Relaxed structures: BaCu2Si2N

In BaCu2Si2N, every Cu atom was replaced by Fe or Ni. Each began in the structure of BaCu2Si2N, and the atoms and the lattice relaxed within its symmetry.

BaCu2Si2N (I4/mmm), relaxed in PBEsol (our DFT code):
{"group": "I4/mmm", "cell": {"a": 4.04, "c": 11.879}, "sites": [["Ba", "2a", 0, 0, 0], ["Cu", "4d", 0, 0.5, 0.25], ["N", "2b", 0, 0, 0.5], ["Si", "4e", 0, 0, 0.3546]]}

BaCu2Si2N (I4/mmm), relaxed in WC (GPAW):
{"group": "I4/mmm", "cell": {"a": 4.063, "c": 11.902}, "sites": [["Ba", "2a", 0, 0, 0], ["Cu", "4d", 0, 0.5, 0.25], ["N", "2b", 0, 0, 0.5], ["Si", "4e", 0, 0, 0.3544]]}

BaCu2Si2N (I4/mmm), relaxed in vdW-DF3-opt2 (Quantum ESPRESSO):
{"group": "I4/mmm", "cell": {"a": 4.08, "c": 11.904}, "sites": [["Ba", "2a", 0, 0, 0], ["Cu", "4d", 0, 0.5, 0.25], ["N", "2b", 0, 0, 0.5], ["Si", "4e", 0, 0, 0.3542]]}

BaCu2Si2N (I4/mmm), relaxed in r2SCAN+rVV10 (VASP):
{"group": "I4/mmm", "cell": {"a": 4.067, "c": 11.888}, "sites": [["Ba", "2a", 0, 0, 0], ["Cu", "4d", 0, 0.5, 0.25], ["N", "2b", 0, 0, 0.5], ["Si", "4e", 0, 0, 0.355]]}

BaCu2Si2N (I4/mmm), relaxed in HSE06 (our DFT code):
{"group": "I4/mmm", "cell": {"a": 4.102, "c": 11.938}, "sites": [["Ba", "2a", 0, 0, 0], ["Cu", "4d", 0, 0.5, 0.25], ["N", "2b", 0, 0, 0.5], ["Si", "4e", 0, 0, 0.3561]]}

BaFe2Si2N (I4/mmm), spin-polarized, relaxed in PBEsol (our DFT code):
{"group": "I4/mmm", "cell": {"a": 3.894, "c": 12.026}, "sites": [["Ba", "2a", 0, 0, 0], ["Fe", "4d", 0, 0.5, 0.25], ["N", "2b", 0, 0, 0.5], ["Si", "4e", 0, 0, 0.355]]}

BaFe2Si2N (I4/mmm), spin-polarized, relaxed in WC (GPAW):
{"group": "I4/mmm", "cell": {"a": 3.913, "c": 12.074}, "sites": [["Ba", "2a", 0, 0, 0], ["Fe", "4d", 0, 0.5, 0.25], ["N", "2b", 0, 0, 0.5], ["Si", "4e", 0, 0, 0.3551]]}

BaFe2Si2N (I4/mmm), spin-polarized, relaxed in r2SCAN+rVV10 (VASP):
{"group": "I4/mmm", "cell": {"a": 3.914, "c": 12.353}, "sites": [["Ba", "2a", 0, 0, 0], ["Fe", "4d", 0, 0.5, 0.25], ["N", "2b", 0, 0, 0.5], ["Si", "4e", 0, 0, 0.3592]]}

BaFe2Si2N (I4/mmm), spin-polarized, relaxed in HSE06 (our DFT code) (doubtful):
{"group": "I4/mmm", "cell": {"a": 4.016, "c": 12.617}, "sites": [["Ba", "2a", 0, 0, 0], ["Fe", "4d", 0, 0.5, 0.25], ["N", "2b", 0, 0, 0.5], ["Si", "4e", 0, 0, 0.3639]]}

BaNi2Si2N (I4/mmm), relaxed in PBEsol (our DFT code):
{"group": "I4/mmm", "cell": {"a": 3.957, "c": 11.649}, "sites": [["Ba", "2a", 0, 0, 0], ["N", "2b", 0, 0, 0.5], ["Ni", "4d", 0, 0.5, 0.25], ["Si", "4e", 0, 0, 0.351]]}

BaNi2Si2N (I4/mmm), relaxed in WC (GPAW):
{"group": "I4/mmm", "cell": {"a": 3.976, "c": 11.655}, "sites": [["Ba", "2a", 0, 0, 0], ["N", "2b", 0, 0, 0.5], ["Ni", "4d", 0, 0.5, 0.25], ["Si", "4e", 0, 0, 0.3505]]}

BaNi2Si2N (I4/mmm), relaxed in vdW-DF3-opt2 (Quantum ESPRESSO):
{"group": "I4/mmm", "cell": {"a": 4.002, "c": 11.653}, "sites": [["Ba", "2a", 0, 0, 0], ["N", "2b", 0, 0, 0.5], ["Ni", "4d", 0, 0.5, 0.25], ["Si", "4e", 0, 0, 0.3503]]}

BaNi2Si2N (I4/mmm), relaxed in r2SCAN+rVV10 (VASP):
{"group": "I4/mmm", "cell": {"a": 3.983, "c": 11.627}, "sites": [["Ba", "2a", 0, 0, 0], ["N", "2b", 0, 0, 0.5], ["Ni", "4d", 0, 0.5, 0.25], ["Si", "4e", 0, 0, 0.3509]]}

BaNi2Si2N (I4/mmm), relaxed in HSE06 (our DFT code):
{"group": "I4/mmm", "cell": {"a": 3.986, "c": 11.614}, "sites": [["Ba", "2a", 0, 0, 0], ["N", "2b", 0, 0, 0.5], ["Ni", "4d", 0, 0.5, 0.25], ["Si", "4e", 0, 0, 0.3513]]}
